Relaxed structures from a DFT study of S substituting for Ti at the coincidence interface of C54 TiSi2(001) with Ti-terminated TiN(111)

They can include metastable forms and reference structures, such as a clean host or a free molecule. Learned potentials proposed many of the starting structures, and made any amorphous part.

A slab (N57SSi84Ti117, net moment 9.9 μB), relaxed in r2SCAN with the first 59 atoms held:
259
Lattice="11.873 4.1324 0 2.3153 12.3972 0 0 0 33.44" pbc="T T F"
N 5.993 2.881 12.629
N 10.833 10.036 12.637
N 9.554 12.662 12.638
N 11.152 15.067 12.637
N 1.489 0.721 12.671
N 3.136 3.07 12.661
N 10.489 5.062 12.72
N 7.623 5.269 12.656
N 4.684 5.479 12.679
N 1.853 5.725 12.714
N 12.097 7.457 12.729
N 9.222 7.666 12.7
N 6.315 7.886 12.724
N 3.45 8.088 12.681
N 7.937 10.29 12.687
N 5.061 10.464 12.736
N 2.166 10.709 12.698
N 12.441 12.46 12.67
N 6.671 12.865 12.661
Ti 6.109 4.567 13.722
Ti 10.93 11.698 13.731
Ti 4.564 2.109 13.843
Ti 7.717 6.919 13.849
Ti 9.324 9.356 13.83
Ti 5.141 12.143 13.834
Ti 1.655 2.391 13.873
Ti 8.968 4.285 13.901
Ti 3.227 4.673 13.916
Ti 4.81 7.104 13.888
Ti 1.941 7.447 13.91
Ti 12.232 9.164 13.885
Ti 3.497 9.743 13.884
Ti 8.077 11.992 13.892
Ti 2.341 12.381 13.874
Ti 12.467 14.15 13.855
Ti 9.672 14.332 13.866
Ti 10.572 6.721 13.986
Ti 6.492 9.552 13.988
Si 6.182 6.657 16.047
Si 10.833 9.557 16.049
Si 13.532 13.508 16.039
Si 8.488 13.602 16.032
Si 1.203 1.204 16.094
Si 3.486 2.709 16.054
Si 8.522 5.519 16.061
Si 8.543 10.79 16.062
Si 3.856 11.013 16.078
Si 10.798 15.091 16.07
Ti 6.071 3.892 16.218
Si 3.765 5.577 16.19
Si 1.316 6.602 16.196
Ti 10.915 12.4 16.217
Ti 1.279 3.96 16.28
Ti 10.782 3.991 16.3
Ti 3.899 8.213 16.301
Ti 8.494 8.15 16.286
Ti 6.212 12.269 16.264
Si 6.184 9.599 16.443
Si 10.831 6.714 16.457
Ti 4.488 2.155 6.504
Ti 1.608 2.373 6.51
Ti 8.99 4.333 6.506
Ti 6.106 4.551 6.503
Ti 3.222 4.768 6.507
Ti 10.603 6.722 6.513
Ti 7.722 6.941 6.51
Ti 4.84 7.161 6.512
Ti 1.958 7.377 6.51
Ti 12.215 9.114 6.511
Ti 9.335 9.329 6.511
Ti 6.455 9.549 6.514
Ti 3.575 9.77 6.515
Ti 10.95 11.723 6.502
Ti 8.069 11.939 6.505
Ti 5.188 12.158 6.512
Ti 2.312 12.38 6.511
Ti 12.569 14.12 6.505
Ti 9.687 14.336 6.499
N 2.988 1.429 7.669
N 7.487 3.607 7.662
N 4.602 3.824 7.662
N 1.723 4.041 7.671
N 11.983 5.781 7.675
N 9.105 5.998 7.674
N 6.219 6.217 7.67
N 3.337 6.436 7.67
N 10.717 8.387 7.674
N 7.835 8.604 7.674
N 4.955 8.824 7.676
N 2.077 9.044 7.672
N 12.332 10.782 7.669
N 9.449 10.995 7.666
N 6.569 11.213 7.671
N 3.691 11.435 7.677
N 11.066 13.393 7.661
N 8.183 13.608 7.662
N 12.685 15.787 7.67
Ti 1.488 0.705 8.904
Ti 5.984 2.88 8.884
Ti 3.102 3.097 8.897
Ti 10.485 5.057 8.91
Ti 7.602 5.277 8.893
Ti 4.717 5.491 8.893
Ti 1.841 5.707 8.904
Ti 12.099 7.447 8.909
Ti 9.216 7.665 8.908
Ti 6.334 7.882 8.91
Ti 3.455 8.1 8.91
Ti 10.832 10.054 8.895
Ti 7.947 10.27 8.903
Ti 5.069 10.488 8.909
Ti 2.19 10.711 8.903
Ti 12.447 12.45 8.89
Ti 9.564 12.665 8.885
Ti 6.682 12.879 8.895
Ti 11.183 15.062 8.893
N 4.486 2.151 10.164
N 1.604 2.374 10.187
N 8.989 4.336 10.173
N 6.1 4.553 10.16
N 3.214 4.766 10.177
N 10.603 6.72 10.19
N 7.723 6.94 10.186
N 4.831 7.161 10.185
N 1.955 7.378 10.178
N 12.216 9.111 10.184
N 9.331 9.321 10.183
N 6.448 9.542 10.194
N 3.57 9.765 10.191
N 10.947 11.72 10.165
N 8.058 11.936 10.171
N 5.184 12.153 10.183
N 12.565 14.125 10.172
N 9.678 14.332 10.156
N 14.18 16.515 10.19
Ti 7.493 3.609 11.425
Ti 4.593 3.827 11.432
Ti 6.208 6.224 11.443
Ti 12.336 10.778 11.444
Ti 9.438 10.984 11.431
Ti 11.062 13.397 11.428
Ti 8.186 13.605 11.437
Ti 2.983 1.428 11.451
Ti 1.724 4.044 11.482
Ti 11.985 5.788 11.489
Ti 9.107 5.997 11.475
Ti 3.337 6.426 11.472
Ti 10.722 8.379 11.472
Ti 7.82 8.6 11.484
Ti 4.952 8.829 11.498
Ti 2.056 9.044 11.458
Ti 6.563 11.204 11.478
Ti 3.681 11.436 11.461
Ti 12.684 15.791 11.474
Ti 4.93 1.94 18.238
Ti 12.068 14.343 18.227
Si 7.369 3.349 18.296
Si 2.591 3.353 18.335
Si 4.875 4.694 18.317
Ti 7.315 6.077 18.325
Si 2.538 8.791 18.338
Ti 9.691 10.212 18.309
Si 2.578 11.588 18.321
Si 12.12 11.6 18.301
Si 4.855 12.956 18.31
Si 9.62 12.95 18.288
Si 9.642 4.726 18.378
Ti 2.559 6.074 18.386
Ti 12.095 6.054 18.415
Si 4.996 7.455 18.414
Si 9.686 7.477 18.428
Si 7.311 8.819 18.43
Si 12.008 8.821 18.383
Ti 4.901 10.229 18.417
Si 7.358 11.556 18.369
Si 4.999 3.326 20.43
Si 7.235 12.953 20.439
Si 12.004 12.963 20.419
Ti 9.648 14.343 20.441
Si 12.063 15.719 20.436
Si 0.168 0.518 20.497
Ti 2.581 1.942 20.475
Si 2.532 4.679 20.497
Si 7.271 4.664 20.482
Ti 4.942 6.049 20.524
Ti 9.682 6.074 20.519
Si 7.342 7.45 20.523
Si 2.601 7.464 20.493
Si 12.089 7.481 20.49
Si 4.901 8.806 20.521
Si 9.647 8.847 20.506
Ti 2.557 10.198 20.476
Ti 7.3 10.223 20.544
Ti 12.062 10.231 20.479
Si 4.961 11.631 20.521
Si 9.724 11.625 20.459
Si 1.35 2.627 22.597
Si 6.103 2.637 22.609
Ti 3.782 4.007 22.59
Ti 8.541 4.005 22.599
Si 1.407 5.405 22.601
Si 10.93 5.415 22.586
Ti 6.121 8.14 22.635
Ti 10.884 8.156 22.607
Si 3.756 9.522 22.648
Si 10.819 10.88 22.592
Ti 3.7 12.278 22.633
Ti 8.46 12.271 22.58
Ti 13.215 12.269 22.581
Si 6.141 13.642 22.627
Si 10.886 13.658 22.562
Si 13.187 15.001 22.561
Si 6.176 5.385 22.672
Si 3.73 6.774 22.654
Si 8.479 6.765 22.661
Si 8.506 9.513 22.672
Si 6.06 10.896 22.686
Si 3.462 2.617 24.638
Si 8.778 13.667 24.626
Ti 10.899 4.004 24.664
Si 3.642 5.369 24.706
Si 8.591 5.366 24.74
Si 1.316 6.785 24.744
Si 6.247 6.761 24.736
Si 10.853 6.761 24.729
Si 5.994 9.514 24.742
Si 3.649 10.905 24.748
Si 8.599 10.922 24.71
Ti 10.879 12.278 24.745
Si 13.26 13.652 24.706
Si 10.818 15.005 24.748
Si 1.416 1.28 24.777
Ti 1.363 4.013 24.76
Ti 6.192 3.992 24.844
Si 10.926 9.509 24.757
Ti 3.761 8.124 24.853
Ti 8.478 8.158 24.866
Ti 6.041 12.287 24.859
S 4.965 1.939 26.115
Si 4.998 5.885 26.579
Si 7.243 10.393 26.578
Si 9.846 4.675 26.907
Ti 7.472 6.04 26.876
Ti 2.483 6.074 26.881
Ti 12.049 6.098 26.885
Si 9.931 7.51 26.892
Si 2.311 8.785 26.877
Ti 4.769 10.246 26.883
Ti 9.756 10.216 26.887
Si 2.398 11.6 26.906
Si 12.113 11.573 26.942
Ti 12.062 14.319 26.861
Si 7.787 3.489 26.951
Si 11.999 8.853 26.957
Si 4.454 12.795 26.978
Si 2.138 3.598 27.29
Si 10.1 12.697 27.277
Si 4.286 7.873 27.671
Si 7.952 8.413 27.683

A slab (N57Si84Ti118, net moment 9.9 μB), relaxed in r2SCAN with the first 59 atoms held:
259
Lattice="11.873 4.1324 0 2.3153 12.3972 0 0 0 33.44" pbc="T T F"
N 5.993 2.881 12.629
N 10.833 10.036 12.637
N 9.554 12.662 12.638
N 11.152 15.067 12.637
N 1.489 0.721 12.671
N 3.136 3.07 12.661
N 10.489 5.062 12.72
N 7.623 5.269 12.656
N 4.684 5.479 12.679
N 1.853 5.725 12.714
N 12.097 7.457 12.729
N 9.222 7.666 12.7
N 6.315 7.886 12.724
N 3.45 8.088 12.681
N 7.937 10.29 12.687
N 5.061 10.464 12.736
N 2.166 10.709 12.698
N 12.441 12.46 12.67
N 6.671 12.865 12.661
Ti 6.109 4.567 13.722
Ti 10.93 11.698 13.731
Ti 4.564 2.109 13.843
Ti 7.717 6.919 13.849
Ti 9.324 9.356 13.83
Ti 5.141 12.143 13.834
Ti 1.655 2.391 13.873
Ti 8.968 4.285 13.901
Ti 3.227 4.673 13.916
Ti 4.81 7.104 13.888
Ti 1.941 7.447 13.91
Ti 12.232 9.164 13.885
Ti 3.497 9.743 13.884
Ti 8.077 11.992 13.892
Ti 2.341 12.381 13.874
Ti 12.467 14.15 13.855
Ti 9.672 14.332 13.866
Ti 10.572 6.721 13.986
Ti 6.492 9.552 13.988
Si 6.182 6.657 16.047
Si 10.833 9.557 16.049
Si 13.532 13.508 16.039
Si 8.488 13.602 16.032
Si 1.203 1.204 16.094
Si 3.486 2.709 16.054
Si 8.522 5.519 16.061
Si 8.543 10.79 16.062
Si 3.856 11.013 16.078
Si 10.798 15.091 16.07
Ti 6.071 3.892 16.218
Si 3.765 5.577 16.19
Si 1.316 6.602 16.196
Ti 10.915 12.4 16.217
Ti 1.279 3.96 16.28
Ti 10.782 3.991 16.3
Ti 3.899 8.213 16.301
Ti 8.494 8.15 16.286
Ti 6.212 12.269 16.264
Si 6.184 9.599 16.443
Si 10.831 6.714 16.457
Ti 4.488 2.155 6.504
Ti 1.608 2.373 6.511
Ti 8.991 4.333 6.506
Ti 6.106 4.551 6.503
Ti 3.222 4.767 6.507
Ti 10.603 6.722 6.513
Ti 7.722 6.941 6.51
Ti 4.84 7.161 6.512
Ti 1.958 7.377 6.51
Ti 12.215 9.114 6.511
Ti 9.335 9.328 6.511
Ti 6.455 9.548 6.514
Ti 3.575 9.77 6.515
Ti 10.95 11.723 6.502
Ti 8.069 11.939 6.505
Ti 5.189 12.158 6.512
Ti 2.312 12.38 6.511
Ti 12.569 14.12 6.505
Ti 9.687 14.336 6.499
N 2.988 1.429 7.669
N 7.487 3.607 7.662
N 4.602 3.824 7.662
N 1.723 4.041 7.671
N 11.983 5.781 7.675
N 9.105 5.998 7.674
N 6.219 6.217 7.67
N 3.337 6.436 7.67
N 10.717 8.386 7.674
N 7.835 8.604 7.674
N 4.955 8.823 7.676
N 2.077 9.044 7.673
N 12.332 10.782 7.669
N 9.449 10.995 7.666
N 6.569 11.213 7.671
N 3.691 11.435 7.677
N 11.066 13.393 7.661
N 8.183 13.608 7.662
N 12.685 15.787 7.67
Ti 1.488 0.704 8.904
Ti 5.984 2.88 8.884
Ti 3.102 3.097 8.897
Ti 10.485 5.057 8.91
Ti 7.602 5.276 8.893
Ti 4.717 5.49 8.892
Ti 1.841 5.707 8.904
Ti 12.099 7.447 8.909
Ti 9.216 7.665 8.908
Ti 6.334 7.882 8.91
Ti 3.455 8.1 8.91
Ti 10.832 10.054 8.895
Ti 7.947 10.27 8.903
Ti 5.069 10.488 8.909
Ti 2.19 10.711 8.903
Ti 12.447 12.45 8.89
Ti 9.564 12.664 8.885
Ti 6.682 12.879 8.895
Ti 11.183 15.062 8.893
N 4.486 2.15 10.164
N 1.604 2.374 10.187
N 8.989 4.336 10.173
N 6.1 4.553 10.16
N 3.214 4.766 10.177
N 10.604 6.72 10.19
N 7.723 6.94 10.186
N 4.831 7.161 10.185
N 1.955 7.378 10.178
N 12.216 9.111 10.184
N 9.33 9.321 10.183
N 6.448 9.542 10.194
N 3.571 9.765 10.191
N 10.947 11.72 10.165
N 8.058 11.936 10.171
N 5.184 12.152 10.183
N 12.565 14.125 10.172
N 9.678 14.332 10.156
N 14.18 16.515 10.19
Ti 7.493 3.609 11.425
Ti 4.593 3.826 11.432
Ti 6.208 6.224 11.443
Ti 12.336 10.777 11.444
Ti 9.438 10.984 11.431
Ti 11.062 13.397 11.429
Ti 8.186 13.605 11.437
Ti 2.983 1.428 11.451
Ti 1.724 4.044 11.482
Ti 11.985 5.787 11.489
Ti 9.107 5.997 11.475
Ti 3.337 6.426 11.472
Ti 10.722 8.379 11.472
Ti 7.82 8.6 11.484
Ti 4.952 8.829 11.498
Ti 2.056 9.044 11.458
Ti 6.563 11.204 11.478
Ti 3.681 11.436 11.461
Ti 12.684 15.79 11.474
Ti 4.931 1.941 18.242
Ti 12.069 14.343 18.227
Si 7.368 3.35 18.296
Si 2.593 3.353 18.338
Si 4.876 4.691 18.316
Ti 7.317 6.079 18.323
Si 2.536 8.79 18.338
Ti 9.694 10.213 18.313
Si 2.578 11.587 18.319
Si 12.119 11.602 18.306
Si 4.857 12.956 18.311
Si 9.62 12.951 18.29
Si 9.642 4.728 18.376
Ti 2.559 6.073 18.389
Ti 12.095 6.055 18.415
Si 4.995 7.456 18.411
Si 9.69 7.479 18.427
Si 7.313 8.818 18.428
Si 12.012 8.817 18.39
Ti 4.901 10.227 18.415
Si 7.355 11.56 18.371
Si 5.001 3.323 20.448
Si 12.006 12.969 20.425
Ti 9.65 14.344 20.447
Si 12.061 15.718 20.43
Si 0.172 0.521 20.491
Ti 2.582 1.942 20.481
Si 2.541 4.678 20.5
Si 7.265 4.669 20.471
Ti 4.939 6.056 20.513
Ti 9.681 6.075 20.517
Si 2.603 7.465 20.497
Si 7.343 7.453 20.523
Si 12.093 7.475 20.497
Si 4.903 8.804 20.52
Si 9.648 8.846 20.511
Ti 2.561 10.199 20.474
Ti 7.307 10.216 20.535
Ti 12.064 10.232 20.484
Si 4.97 11.628 20.51
Si 9.718 11.626 20.463
Si 7.237 12.959 20.457
Si 13.184 15.005 22.55
Si 1.372 2.633 22.602
Si 6.119 2.622 22.618
Ti 3.782 4.006 22.61
Ti 8.536 4.016 22.577
Si 1.415 5.406 22.602
Si 6.169 5.394 22.65
Si 10.938 5.415 22.576
Ti 6.122 8.142 22.638
Ti 10.883 8.153 22.612
Si 3.756 9.518 22.649
Si 10.818 10.88 22.591
Ti 3.711 12.27 22.61
Ti 8.466 12.277 22.6
Ti 13.222 12.273 22.587
Si 6.129 13.66 22.634
Si 10.874 13.657 22.563
Si 3.734 6.773 22.654
Si 8.483 6.772 22.663
Si 8.506 9.516 22.674
Si 6.072 10.89 22.663
Si 1.409 1.27 24.717
Ti 10.901 4.006 24.655
Si 3.65 5.367 24.708
Si 8.602 5.362 24.738
Si 10.848 6.747 24.723
Si 1.334 6.78 24.74
Si 6.266 6.765 24.745
Si 3.643 10.914 24.746
Si 8.594 10.928 24.714
Ti 10.87 12.287 24.73
Si 13.27 13.668 24.7
Si 10.828 15.016 24.688
Si 3.749 2.65 24.78
Ti 1.377 4.008 24.753
Ti 6.151 4.003 24.805
Si 5.976 9.516 24.75
Si 10.909 9.518 24.751
Ti 6.092 12.282 24.818
Si 8.5 13.638 24.772
Ti 3.758 8.125 24.863
Ti 8.485 8.16 24.876
Si 5.01 5.916 26.569
Si 7.231 10.363 26.568
Si 7.454 3.149 26.807
Ti 12.1 6.115 26.836
Si 4.806 13.148 26.826
Ti 12.019 14.303 26.814
Ti 4.975 1.945 26.869
Si 2.728 3.352 26.891
Si 9.784 4.577 26.868
Ti 2.483 6.048 26.907
Ti 7.512 5.979 26.889
Si 9.963 7.497 26.91
Si 2.281 8.794 26.892
Si 12.014 8.876 26.865
Ti 9.756 10.241 26.916
Ti 4.729 10.31 26.899
Si 12.091 11.56 26.855
Si 2.452 11.705 26.87
Si 9.541 12.933 26.881
Si 4.284 7.918 27.647
Si 7.955 8.369 27.659
